Relaxed point defects in Mn7SiO12 (I41/acd)

Each is one defect in a periodic cell, named by the atoms that it adds and removes. Nearby atoms may have rearranged, and its site needn't be the most stable one. Unless it was free, the lattice is the bulk crystal's, which may come from another functional.

One O vacancy (Mn28O47Si4, net moment 118 μB), relaxed in r2SCAN+U:
79
Lattice="-9.469 0 0 4.7345 4.7345 9.38 0 18.9381 18.7599" pbc="T T T"
O -5.711 1.334 1.41
Si -4.822 2.339 2.348
O -5.86 3.134 3.301
Mn 2.308 2.38 4.645
Mn -2.426 2.376 4.692
Mn -5.055 4.731 4.707
O -6.408 3.707 5.734
O -3.715 3.749 5.711
O -1.654 5.759 5.777
O -1.069 3.191 6.071
O -5.694 6.233 6.256
Mn -2.499 4.57 7.038
Mn 2.198 4.872 7.034
Si -4.658 7.097 7.139
O -3.841 6.149 8.195
O -1.335 5.475 8.295
O -1.277 8.233 8.342
O 1.369 6.072 8.423
Mn -2.258 6.856 9.323
Mn 0 4.73 9.372
Mn -7.106 7.409 9.412
O -1.371 10.171 10.443
O 3.379 6.116 10.457
O -3.313 7.963 10.466
O -6.1 8.768 10.465
O 0.744 8.109 10.809
O -4.01 10.724 10.781
Mn -2.531 9.308 11.727
Mn 2.172 9.621 11.728
Si -4.756 11.827 11.719
Mn -0.024 11.807 11.736
Mn 4.59 7.254 11.806
O -3.667 12.623 12.606
O -5.821 11.069 12.679
O 3.044 8.465 12.998
O -3.778 8.574 13.036
O -1.653 10.455 13.022
O 1.004 10.423 13.055
O -0.977 13.045 13.246
Mn 4.407 9.53 14.085
Mn -2.341 11.823 14.113
Mn 2.367 11.84 14.084
Mn -9.156 14.154 14.132
O -3.668 10.53 15.061
O -3.087 13.22 15.127
O -5.733 13.265 15.06
O -7.833 15.221 15.148
O -1.022 15.15 15.09
O 1.139 12.574 15.547
Mn -4.622 11.948 16.404
Mn -6.908 14.091 16.398
Mn -2.209 14.366 16.403
O -5.517 15.54 17.295
O -0.733 12.942 17.381
O -3.351 13.482 17.694
O 1.368 14.903 17.702
O -1.429 15.561 17.733
O -8.056 17.615 17.754
Mn 2.399 16.255 18.72
Mn -2.411 16.88 18.735
Mn -4.718 14.219 18.756
Mn -0.019 14.229 18.751
Mn -0.029 18.921 18.781
O -6.056 17.578 19.685
O -3.391 15.519 19.754
O -3.391 18.228 19.84
O -0.813 17.63 20.189
Mn -2.235 19.1 21.122
Mn 2.583 18.697 21.186
O -3.779 20.451 22.021
O 1.522 20.028 22.266
O -3.08 17.918 22.398
O -1.102 19.976 22.466
Mn 0.286 18.975 23.399
O 1.064 20.564 24.801
Si -0.003 21.335 25.749
Mn 4.654 21.358 25.796
O 0.77 22.388 26.686
O 3.294 22.908 27.023
